Relaxed structures from a DFT study of the reaction Si2H6(g) + H* → Si2H5* + H2(g) (exchange with a surface group; the molecule's Si atom gives one of its own H atoms to the leaving group, and takes the surface's) at a surface Si atom on H-covered Si(001)-2×1

They can include metastable forms and reference structures, such as a clean host or a free molecule. Learned potentials proposed many of the starting structures, and made any amorphous part.

A slab (H48Si112), relaxed in r2SCAN+rVV10 with the first 64 atoms held:
160
Lattice="15.3748 0 0 0 15.3748 0 0 0 32.5" pbc="T T F"
H 1.922 0.789 6
H 5.766 0.789 6
H 9.609 0.789 6
H 13.453 0.789 6
H 1.922 3.055 6
H 5.766 3.055 6
H 9.609 3.055 6
H 13.453 3.055 6
H 1.922 4.633 6
H 5.766 4.633 6
H 9.609 4.633 6
H 13.453 4.633 6
H 1.922 6.899 6
H 5.766 6.899 6
H 9.609 6.899 6
H 13.453 6.899 6
H 1.922 8.476 6
H 5.766 8.476 6
H 9.609 8.476 6
H 13.453 8.476 6
H 1.922 10.742 6
H 5.766 10.742 6
H 9.609 10.742 6
H 13.453 10.742 6
H 1.922 12.32 6
H 5.766 12.32 6
H 9.609 12.32 6
H 13.453 12.32 6
H 1.922 14.586 6
H 5.766 14.586 6
H 9.609 14.586 6
H 13.453 14.586 6
Si 1.922 1.922 6.968
Si 5.766 1.922 6.968
Si 9.609 1.922 6.968
Si 13.453 1.922 6.968
Si 1.922 5.766 6.968
Si 5.766 5.766 6.968
Si 9.609 5.766 6.968
Si 13.453 5.766 6.968
Si 1.922 9.609 6.968
Si 5.766 9.609 6.968
Si 9.609 9.609 6.968
Si 13.453 9.609 6.968
Si 1.922 13.453 6.968
Si 5.766 13.453 6.968
Si 9.609 13.453 6.968
Si 13.453 13.453 6.968
Si 0 1.922 8.327
Si 3.844 1.922 8.327
Si 7.687 1.922 8.327
Si 11.531 1.922 8.327
Si 0 5.766 8.327
Si 3.844 5.766 8.327
Si 7.687 5.766 8.327
Si 11.531 5.766 8.327
Si 0 9.609 8.327
Si 3.844 9.609 8.327
Si 7.687 9.609 8.327
Si 11.531 9.609 8.327
Si 0 13.453 8.327
Si 3.844 13.453 8.327
Si 7.687 13.453 8.327
Si 11.531 13.453 8.327
Si 3.877 0 9.684
Si 7.654 0 9.684
Si 11.564 0 9.684
Si 15.342 0 9.684
Si 3.877 3.844 9.684
Si 7.654 3.844 9.684
Si 11.564 3.844 9.684
Si 15.342 3.844 9.684
Si 3.876 7.687 9.684
Si 7.654 7.687 9.684
Si 11.564 7.687 9.684
Si 15.342 7.687 9.684
Si 3.877 11.531 9.684
Si 7.654 11.531 9.684
Si 11.564 11.531 9.684
Si 15.342 11.531 9.684
Si 1.922 0 10.958
Si 9.609 0 10.958
Si 1.922 3.844 10.958
Si 9.609 3.844 10.958
Si 1.922 7.687 10.958
Si 9.609 7.687 10.958
Si 1.922 11.531 10.958
Si 9.609 11.531 10.958
Si 5.766 0 11.126
Si 13.453 0 11.126
Si 5.766 3.844 11.126
Si 13.453 3.844 11.126
Si 5.765 7.687 11.126
Si 13.453 7.687 11.126
Si 5.766 11.531 11.126
Si 13.453 11.531 11.126
Si 1.922 1.922 12.274
Si 9.609 1.922 12.274
Si 1.922 5.765 12.274
Si 9.609 5.766 12.273
Si 1.922 9.609 12.274
Si 9.609 9.609 12.274
Si 1.922 13.453 12.274
Si 9.609 13.453 12.274
Si 5.765 1.922 12.527
Si 13.453 1.922 12.527
Si 5.765 5.765 12.527
Si 13.453 5.766 12.527
Si 5.765 9.609 12.527
Si 13.453 9.609 12.527
Si 5.765 13.453 12.527
Si 13.453 13.453 12.527
Si 0.109 1.922 13.767
Si 3.734 1.922 13.767
Si 7.796 1.922 13.768
Si 11.422 1.922 13.767
Si 0.109 5.765 13.767
Si 3.734 5.765 13.767
Si 7.797 5.765 13.767
Si 11.422 5.766 13.767
Si 0.109 9.609 13.767
Si 3.734 9.609 13.767
Si 7.796 9.609 13.767
Si 11.421 9.609 13.767
Si 0.109 13.453 13.767
Si 3.734 13.453 13.767
Si 7.797 13.453 13.767
Si 11.422 13.453 13.767
Si 0.718 0 14.987
Si 3.126 0 14.987
Si 8.405 0 14.987
Si 10.813 0 14.987
Si 0.717 3.844 14.987
Si 3.126 3.844 14.987
Si 8.405 3.844 14.987
Si 10.814 3.844 14.987
Si 0.718 7.687 14.987
Si 3.126 7.687 14.987
Si 8.405 7.687 14.987
Si 10.813 7.687 14.987
Si 0.718 11.531 14.987
Si 3.126 11.531 14.987
Si 8.405 11.531 14.987
Si 10.813 11.531 14.987
H 0.182 0 16.38
H 3.661 0.001 16.381
H 7.87 -0.001 16.381
H 11.349 0 16.381
H 0.181 3.844 16.38
H 3.661 3.844 16.381
H 7.87 3.844 16.381
H 11.349 3.844 16.38
H 0.182 7.687 16.38
H 3.661 7.688 16.38
H 7.87 7.687 16.381
H 11.348 7.687 16.381
H 0.182 11.53 16.38
H 3.662 11.531 16.38
H 7.869 11.531 16.38
H 11.348 11.531 16.381

A slab (H54Si114), relaxed in r2SCAN+rVV10 with the first 64 atoms held:
168
Lattice="15.3748 0 0 0 15.3748 0 0 0 32.5" pbc="T T F"
H 1.922 0.789 6
H 5.766 0.789 6
H 9.609 0.789 6
H 13.453 0.789 6
H 1.922 3.055 6
H 5.766 3.055 6
H 9.609 3.055 6
H 13.453 3.055 6
H 1.922 4.633 6
H 5.766 4.633 6
H 9.609 4.633 6
H 13.453 4.633 6
H 1.922 6.899 6
H 5.766 6.899 6
H 9.609 6.899 6
H 13.453 6.899 6
H 1.922 8.476 6
H 5.766 8.476 6
H 9.609 8.476 6
H 13.453 8.476 6
H 1.922 10.742 6
H 5.766 10.742 6
H 9.609 10.742 6
H 13.453 10.742 6
H 1.922 12.32 6
H 5.766 12.32 6
H 9.609 12.32 6
H 13.453 12.32 6
H 1.922 14.586 6
H 5.766 14.586 6
H 9.609 14.586 6
H 13.453 14.586 6
Si 1.922 1.922 6.968
Si 5.766 1.922 6.968
Si 9.609 1.922 6.968
Si 13.453 1.922 6.968
Si 1.922 5.766 6.968
Si 5.766 5.766 6.968
Si 9.609 5.766 6.968
Si 13.453 5.766 6.968
Si 1.922 9.609 6.968
Si 5.766 9.609 6.968
Si 9.609 9.609 6.968
Si 13.453 9.609 6.968
Si 1.922 13.453 6.968
Si 5.766 13.453 6.968
Si 9.609 13.453 6.968
Si 13.453 13.453 6.968
Si 0 1.922 8.327
Si 3.844 1.922 8.327
Si 7.687 1.922 8.327
Si 11.531 1.922 8.327
Si 0 5.766 8.327
Si 3.844 5.766 8.327
Si 7.687 5.766 8.327
Si 11.531 5.766 8.327
Si 0 9.609 8.327
Si 3.844 9.609 8.327
Si 7.687 9.609 8.327
Si 11.531 9.609 8.327
Si 0 13.453 8.327
Si 3.844 13.453 8.327
Si 7.687 13.453 8.327
Si 11.531 13.453 8.327
Si 3.877 0 9.685
Si 7.654 0 9.684
Si 11.564 0 9.683
Si 15.342 0 9.683
Si 3.878 3.844 9.685
Si 7.653 3.844 9.685
Si 11.562 3.843 9.682
Si 15.343 3.843 9.682
Si 3.878 7.687 9.686
Si 7.654 7.687 9.686
Si 11.562 7.687 9.684
Si 15.344 7.687 9.683
Si 3.878 11.531 9.685
Si 7.653 11.531 9.685
Si 11.562 11.532 9.682
Si 15.343 11.532 9.682
Si 1.922 0 10.958
Si 9.609 0 10.958
Si 1.923 3.843 10.957
Si 9.608 3.843 10.957
Si 1.923 7.687 10.96
Si 9.608 7.687 10.96
Si 1.923 11.532 10.957
Si 9.608 11.532 10.957
Si 5.766 0 11.128
Si 13.453 0 11.123
Si 5.766 3.847 11.131
Si 13.453 3.839 11.118
Si 5.766 7.687 11.132
Si 13.453 7.687 11.121
Si 5.766 11.528 11.132
Si 13.453 11.536 11.118
Si 1.922 1.922 12.274
Si 9.609 1.922 12.274
Si 1.923 5.764 12.274
Si 9.608 5.764 12.274
Si 1.923 9.611 12.274
Si 9.608 9.611 12.274
Si 1.922 13.453 12.274
Si 9.609 13.453 12.274
Si 5.765 1.923 12.53
Si 13.453 1.921 12.524
Si 5.765 5.769 12.539
Si 13.453 5.759 12.514
Si 5.766 9.606 12.539
Si 13.453 9.615 12.514
Si 5.765 13.452 12.531
Si 13.453 13.454 12.524
Si 0.108 1.921 13.765
Si 3.733 1.922 13.769
Si 7.798 1.922 13.769
Si 11.423 1.921 13.765
Si 0.101 5.759 13.757
Si 3.73 5.764 13.778
Si 7.801 5.764 13.777
Si 11.43 5.759 13.757
Si 0.102 9.616 13.757
Si 3.73 9.611 13.778
Si 7.801 9.611 13.777
Si 11.43 9.616 13.757
Si 0.108 13.454 13.765
Si 3.733 13.452 13.769
Si 7.798 13.452 13.769
Si 11.423 13.454 13.765
Si 0.716 0 14.986
Si 3.124 0 14.988
Si 8.407 0 14.987
Si 10.815 0 14.986
Si 0.711 3.843 14.985
Si 3.119 3.841 14.993
Si 8.412 3.841 14.993
Si 10.82 3.843 14.985
Si 0.685 7.687 14.97
Si 3.084 7.687 14.974
Si 8.447 7.687 14.973
Si 10.846 7.687 14.97
Si 0.711 11.532 14.985
Si 3.119 11.534 14.993
Si 8.412 11.534 14.993
Si 10.82 11.532 14.985
H 5.763 5.986 16.298
H 5.764 9.388 16.298
H 0.178 0 16.379
H 3.658 0 16.382
H 7.873 0 16.382
H 11.352 0 16.379
H 0.171 3.845 16.377
H 3.649 3.835 16.388
H 7.881 3.834 16.388
H 11.36 3.845 16.377
H 0.156 7.687 16.366
H 3.559 7.687 16.391
H 7.972 7.687 16.39
H 11.375 7.688 16.366
H 0.171 11.529 16.377
H 3.649 11.54 16.388
H 7.882 11.54 16.388
H 11.36 11.53 16.377
Si 5.77 6.513 17.69
Si 5.768 8.862 17.69
H 4.568 5.987 18.387
H 6.981 5.99 18.374
H 4.562 9.386 18.383
H 6.976 9.388 18.377

A slab (H54Si114), relaxed in r2SCAN+rVV10 with the first 64 atoms held:
168
Lattice="15.3748 0 0 0 15.3748 0 0 0 32.5" pbc="T T F"
H 1.922 0.789 6
H 5.766 0.789 6
H 9.609 0.789 6
H 13.453 0.789 6
H 1.922 3.055 6
H 5.766 3.055 6
H 9.609 3.055 6
H 13.453 3.055 6
H 1.922 4.633 6
H 5.766 4.633 6
H 9.609 4.633 6
H 13.453 4.633 6
H 1.922 6.899 6
H 5.766 6.899 6
H 9.609 6.899 6
H 13.453 6.899 6
H 1.922 8.476 6
H 5.766 8.476 6
H 9.609 8.476 6
H 13.453 8.476 6
H 1.922 10.742 6
H 5.766 10.742 6
H 9.609 10.742 6
H 13.453 10.742 6
H 1.922 12.32 6
H 5.766 12.32 6
H 9.609 12.32 6
H 13.453 12.32 6
H 1.922 14.586 6
H 5.766 14.586 6
H 9.609 14.586 6
H 13.453 14.586 6
Si 1.922 1.922 6.968
Si 5.766 1.922 6.968
Si 9.609 1.922 6.968
Si 13.453 1.922 6.968
Si 1.922 5.766 6.968
Si 5.766 5.766 6.968
Si 9.609 5.766 6.968
Si 13.453 5.766 6.968
Si 1.922 9.609 6.968
Si 5.766 9.609 6.968
Si 9.609 9.609 6.968
Si 13.453 9.609 6.968
Si 1.922 13.453 6.968
Si 5.766 13.453 6.968
Si 9.609 13.453 6.968
Si 13.453 13.453 6.968
Si 0 1.922 8.327
Si 3.844 1.922 8.327
Si 7.687 1.922 8.327
Si 11.531 1.922 8.327
Si 0 5.766 8.327
Si 3.844 5.766 8.327
Si 7.687 5.766 8.327
Si 11.531 5.766 8.327
Si 0 9.609 8.327
Si 3.844 9.609 8.327
Si 7.687 9.609 8.327
Si 11.531 9.609 8.327
Si 0 13.453 8.327
Si 3.844 13.453 8.327
Si 7.687 13.453 8.327
Si 11.531 13.453 8.327
Si 3.876 0 9.683
Si 7.654 0 9.683
Si 11.566 -0.001 9.682
Si 15.342 0 9.684
Si 3.877 3.844 9.685
Si 7.654 3.844 9.685
Si 11.563 3.844 9.684
Si 15.342 3.844 9.684
Si 3.877 7.687 9.685
Si 7.654 7.687 9.685
Si 11.563 7.686 9.685
Si 15.342 7.687 9.685
Si 3.876 11.531 9.683
Si 7.654 11.531 9.684
Si 11.565 11.532 9.682
Si 15.343 11.531 9.683
Si 1.922 0 10.958
Si 1.922 3.844 10.959
Si 9.608 3.846 10.96
Si 1.922 7.686 10.96
Si 9.609 7.685 10.96
Si 1.922 11.531 10.958
Si 9.611 11.533 10.954
Si 9.611 15.373 10.954
Si 5.764 -0.001 11.124
Si 13.453 0 11.125
Si 5.765 3.846 11.128
Si 13.452 3.843 11.125
Si 5.765 7.686 11.128
Si 13.453 7.687 11.126
Si 5.764 11.531 11.125
Si 13.454 11.532 11.124
Si 1.922 1.922 12.274
Si 9.613 1.919 12.267
Si 1.923 5.765 12.278
Si 9.605 5.766 12.283
Si 1.922 9.609 12.274
Si 9.613 9.612 12.267
Si 1.922 13.453 12.274
Si 9.61 13.453 12.273
Si 5.763 1.921 12.524
Si 13.453 1.921 12.526
Si 5.764 5.766 12.536
Si 13.451 5.764 12.528
Si 5.763 9.609 12.526
Si 13.454 9.611 12.524
Si 5.765 13.453 12.527
Si 13.453 13.453 12.527
Si 0.109 1.921 13.766
Si 3.734 1.922 13.768
Si 7.798 1.916 13.753
Si 11.422 1.921 13.765
Si 0.107 5.764 13.767
Si 3.733 5.765 13.778
Si 7.793 5.767 13.784
Si 11.422 5.764 13.772
Si 0.108 9.61 13.765
Si 3.734 9.609 13.77
Si 7.799 9.615 13.755
Si 11.424 9.611 13.764
Si 0.109 13.453 13.767
Si 3.734 13.452 13.768
Si 7.797 13.453 13.766
Si 11.422 13.453 13.766
Si 0.717 0 14.986
Si 3.126 0 14.987
Si 8.405 0.001 14.983
Si 10.813 0 14.986
Si 0.714 3.842 14.987
Si 3.122 3.84 14.991
Si 8.407 3.83 14.977
Si 10.814 3.84 14.99
Si 0.71 7.688 14.984
Si 3.117 7.689 14.99
Si 8.414 7.702 14.978
Si 10.82 7.691 14.987
Si 0.717 11.531 14.987
Si 3.125 11.531 14.988
Si 8.406 11.531 14.984
Si 10.814 11.531 14.985
H 0.181 0 16.38
H 3.661 0.001 16.381
H 7.867 0.007 16.376
H 11.348 0.001 16.38
H 0.176 3.841 16.38
H 3.65 3.832 16.388
H 7.86 3.781 16.364
H 11.344 3.835 16.385
H 0.174 7.689 16.378
H 3.636 7.697 16.389
H 11.351 7.697 16.382
H 7.886 7.753 16.373
H 0.18 11.53 16.38
H 3.66 11.532 16.382
H 7.868 11.524 16.377
H 11.349 11.53 16.379
H 5.875 5.748 16.457
H 9.23 5.818 17.749
Si 6.04 6.088 17.896
H 5.842 7.551 18.058
H 4.98 5.384 18.664
Si 8.149 5.467 18.707
H 8.208 4.007 18.968
H 8.406 6.185 19.983

A slab (H54Si114), relaxed in r2SCAN+rVV10 with the first 64 atoms held:
168
Lattice="15.3748 0 0 0 15.3748 0 0 0 32.5" pbc="T T F"
H 1.922 0.789 6
H 5.766 0.789 6
H 9.609 0.789 6
H 13.453 0.789 6
H 1.922 3.055 6
H 5.766 3.055 6
H 9.609 3.055 6
H 13.453 3.055 6
H 1.922 4.633 6
H 5.766 4.633 6
H 9.609 4.633 6
H 13.453 4.633 6
H 1.922 6.899 6
H 5.766 6.899 6
H 9.609 6.899 6
H 13.453 6.899 6
H 1.922 8.476 6
H 5.766 8.476 6
H 9.609 8.476 6
H 13.453 8.476 6
H 1.922 10.742 6
H 5.766 10.742 6
H 9.609 10.742 6
H 13.453 10.742 6
H 1.922 12.32 6
H 5.766 12.32 6
H 9.609 12.32 6
H 13.453 12.32 6
H 1.922 14.586 6
H 5.766 14.586 6
H 9.609 14.586 6
H 13.453 14.586 6
Si 1.922 1.922 6.968
Si 5.766 1.922 6.968
Si 9.609 1.922 6.968
Si 13.453 1.922 6.968
Si 1.922 5.766 6.968
Si 5.766 5.766 6.968
Si 9.609 5.766 6.968
Si 13.453 5.766 6.968
Si 1.922 9.609 6.968
Si 5.766 9.609 6.968
Si 9.609 9.609 6.968
Si 13.453 9.609 6.968
Si 1.922 13.453 6.968
Si 5.766 13.453 6.968
Si 9.609 13.453 6.968
Si 13.453 13.453 6.968
Si 0 1.922 8.327
Si 3.844 1.922 8.327
Si 7.687 1.922 8.327
Si 11.531 1.922 8.327
Si 0 5.766 8.327
Si 3.844 5.766 8.327
Si 7.687 5.766 8.327
Si 11.531 5.766 8.327
Si 0 9.609 8.327
Si 3.844 9.609 8.327
Si 7.687 9.609 8.327
Si 11.531 9.609 8.327
Si 0 13.453 8.327
Si 3.844 13.453 8.327
Si 7.687 13.453 8.327
Si 11.531 13.453 8.327
Si 3.876 0 9.684
Si 7.654 0 9.684
Si 11.564 0 9.684
Si 15.342 0 9.684
Si 3.877 3.844 9.684
Si 7.654 3.844 9.684
Si 11.564 3.844 9.684
Si 15.342 3.844 9.684
Si 3.877 7.687 9.684
Si 7.654 7.687 9.683
Si 11.565 7.687 9.683
Si 15.342 7.687 9.684
Si 3.877 11.531 9.684
Si 7.655 11.531 9.684
Si 11.564 11.531 9.684
Si 15.342 11.531 9.684
Si 1.922 0 10.958
Si 9.609 0.001 10.956
Si 1.922 3.844 10.958
Si 9.609 3.844 10.957
Si 1.922 7.687 10.958
Si 9.609 7.686 10.956
Si 1.922 11.531 10.958
Si 9.609 11.531 10.959
Si 5.765 0 11.126
Si 13.453 0 11.126
Si 5.766 3.844 11.126
Si 13.453 3.844 11.126
Si 5.765 7.687 11.126
Si 13.453 7.687 11.126
Si 5.766 11.531 11.126
Si 13.452 11.531 11.126
Si 1.922 1.922 12.274
Si 9.609 1.922 12.273
Si 1.922 5.765 12.274
Si 9.609 5.765 12.273
Si 1.922 9.609 12.274
Si 9.609 9.606 12.273
Si 1.922 13.453 12.274
Si 9.609 13.456 12.273
Si 5.766 1.922 12.528
Si 13.453 1.922 12.528
Si 5.766 5.765 12.527
Si 13.453 5.766 12.528
Si 5.765 9.609 12.528
Si 13.453 9.608 12.527
Si 5.765 13.454 12.527
Si 13.453 13.453 12.527
Si 0.109 1.922 13.767
Si 3.734 1.922 13.767
Si 7.797 1.921 13.767
Si 11.421 1.921 13.767
Si 0.109 5.765 13.768
Si 3.734 5.765 13.767
Si 7.797 5.766 13.767
Si 11.421 5.766 13.767
Si 0.109 9.609 13.768
Si 3.734 9.609 13.768
Si 7.797 9.606 13.767
Si 11.421 9.606 13.766
Si 0.109 13.453 13.768
Si 3.734 13.453 13.768
Si 7.797 13.456 13.766
Si 11.421 13.456 13.767
Si 0.718 0 14.987
Si 3.126 0 14.987
Si 8.405 0.001 14.991
Si 10.814 0.002 14.991
Si 0.718 3.844 14.987
Si 3.126 3.844 14.987
Si 8.405 3.844 14.986
Si 10.813 3.844 14.986
Si 0.718 7.687 14.987
Si 3.126 7.687 14.987
Si 8.405 7.686 14.991
Si 10.814 7.686 14.991
Si 0.718 11.531 14.987
Si 3.126 11.531 14.987
Si 8.404 11.532 14.979
Si 10.815 11.53 14.979
H 0.182 0 16.381
H 3.661 0.001 16.381
H 7.863 0.005 16.383
H 11.356 0.007 16.381
H 0.182 3.843 16.381
H 3.661 3.844 16.381
H 7.87 3.844 16.38
H 11.349 3.844 16.38
H 0.182 7.687 16.381
H 3.662 7.688 16.381
H 7.862 7.68 16.381
H 11.355 7.682 16.383
H 0.182 11.53 16.381
H 3.662 11.531 16.381
H 7.844 11.531 16.363
H 11.375 11.531 16.363
H 9.514 9.689 17.593
H 9.704 13.372 17.595
Si 9.972 10.419 18.804
Si 9.241 12.642 18.804
H 11.454 10.354 18.861
H 7.759 12.705 18.854
H 9.425 9.726 20
H 9.783 13.334 20.002

A slab (H52Si114), relaxed in r2SCAN+rVV10 with the first 64 atoms held:
166
Lattice="15.3748 0 0 0 15.3748 0 0 0 32.5" pbc="T T F"
H 1.922 0.789 6
H 5.766 0.789 6
H 9.609 0.789 6
H 13.453 0.789 6
H 1.922 3.055 6
H 5.766 3.055 6
H 9.609 3.055 6
H 13.453 3.055 6
H 1.922 4.633 6
H 5.766 4.633 6
H 9.609 4.633 6
H 13.453 4.633 6
H 1.922 6.899 6
H 5.766 6.899 6
H 9.609 6.899 6
H 13.453 6.899 6
H 1.922 8.476 6
H 5.766 8.476 6
H 9.609 8.476 6
H 13.453 8.476 6
H 1.922 10.742 6
H 5.766 10.742 6
H 9.609 10.742 6
H 13.453 10.742 6
H 1.922 12.32 6
H 5.766 12.32 6
H 9.609 12.32 6
H 13.453 12.32 6
H 1.922 14.586 6
H 5.766 14.586 6
H 9.609 14.586 6
H 13.453 14.586 6
Si 1.922 1.922 6.968
Si 5.766 1.922 6.968
Si 9.609 1.922 6.968
Si 13.453 1.922 6.968
Si 1.922 5.766 6.968
Si 5.766 5.766 6.968
Si 9.609 5.766 6.968
Si 13.453 5.766 6.968
Si 1.922 9.609 6.968
Si 5.766 9.609 6.968
Si 9.609 9.609 6.968
Si 13.453 9.609 6.968
Si 1.922 13.453 6.968
Si 5.766 13.453 6.968
Si 9.609 13.453 6.968
Si 13.453 13.453 6.968
Si 0 1.922 8.327
Si 3.844 1.922 8.327
Si 7.687 1.922 8.327
Si 11.531 1.922 8.327
Si 0 5.766 8.327
Si 3.844 5.766 8.327
Si 7.687 5.766 8.327
Si 11.531 5.766 8.327
Si 0 9.609 8.327
Si 3.844 9.609 8.327
Si 7.687 9.609 8.327
Si 11.531 9.609 8.327
Si 0 13.453 8.327
Si 3.844 13.453 8.327
Si 7.687 13.453 8.327
Si 11.531 13.453 8.327
Si 3.876 0 9.684
Si 7.654 0 9.684
Si 11.564 -0.001 9.683
Si 15.342 -0.001 9.683
Si 3.876 3.844 9.685
Si 7.654 3.845 9.685
Si 11.562 3.844 9.685
Si 15.341 3.845 9.685
Si 3.877 7.686 9.684
Si 7.653 7.687 9.684
Si 11.565 7.686 9.683
Si 15.343 7.687 9.685
Si 3.876 11.531 9.683
Si 7.655 11.531 9.683
Si 11.569 11.532 9.681
Si 15.342 11.53 9.685
Si 9.615 11.538 10.95
Si 9.609 0.001 10.956
Si 1.921 3.844 10.96
Si 9.607 3.848 10.961
Si 1.923 7.685 10.961
Si 9.61 7.687 10.955
Si 1.923 11.529 10.959
Si 1.921 15.373 10.957
Si 5.764 0 11.126
Si 5.764 3.845 11.128
Si 13.45 3.845 11.127
Si 5.764 7.684 11.128
Si 13.453 7.688 11.125
Si 5.765 11.531 11.124
Si 13.453 11.529 11.127
Si 13.452 15.373 11.123
Si 1.919 1.919 12.272
Si 9.609 1.922 12.272
Si 1.923 5.764 12.28
Si 9.603 5.77 12.28
Si 1.925 9.607 12.277
Si 9.621 9.615 12.257
Si 1.922 13.451 12.274
Si 9.61 13.455 12.273
Si 5.763 1.922 12.528
Si 13.451 1.919 12.523
Si 5.762 5.764 12.536
Si 13.448 5.77 12.529
Si 5.766 9.608 12.524
Si 13.452 9.607 12.53
Si 5.765 13.453 12.527
Si 13.453 13.452 12.528
Si 7.81 9.61 13.736
Si 0.105 1.917 13.763
Si 3.73 1.919 13.767
Si 7.796 1.92 13.764
Si 11.422 1.92 13.764
Si 0.104 5.766 13.767
Si 3.733 5.759 13.782
Si 7.792 5.772 13.778
Si 11.416 5.771 13.773
Si 0.111 9.608 13.769
Si 3.738 9.607 13.772
Si 11.418 9.608 13.768
Si 0.109 13.451 13.767
Si 3.734 13.451 13.768
Si 7.796 13.452 13.765
Si 11.421 13.453 13.767
Si 8.405 0 14.986
Si 10.813 0 14.986
Si 0.704 3.839 14.982
Si 3.109 3.833 14.991
Si 8.412 3.84 14.982
Si 10.818 3.842 14.983
Si 0.715 7.686 14.989
Si 3.124 7.686 14.992
Si 8.384 7.704 15
Si 10.797 7.691 14.996
Si 0.719 11.529 14.988
Si 3.128 11.529 14.99
Si 8.403 11.525 14.977
Si 10.81 11.531 14.985
Si 0.716 15.373 14.986
Si 3.124 15.372 14.987
H 0.179 -0.001 16.379
H 3.659 0.001 16.381
H 7.869 -0.001 16.379
H 11.348 0.002 16.38
H 0.168 3.837 16.376
H 3.62 3.813 16.392
H 7.897 3.818 16.382
H 11.349 3.841 16.378
H 0.179 7.687 16.383
H 3.653 7.694 16.39
H 11.335 7.696 16.389
H 0.183 11.53 16.381
H 3.663 11.531 16.384
H 7.865 11.516 16.369
H 11.343 11.53 16.38
H 5.589 5.392 16.55
H 6.32 9.065 16.893
Si 7.316 7.969 17.079
Si 6.147 6.059 17.756
H 8.273 8.411 18.129
H 7.037 5.103 18.46
H 5.022 6.422 18.657
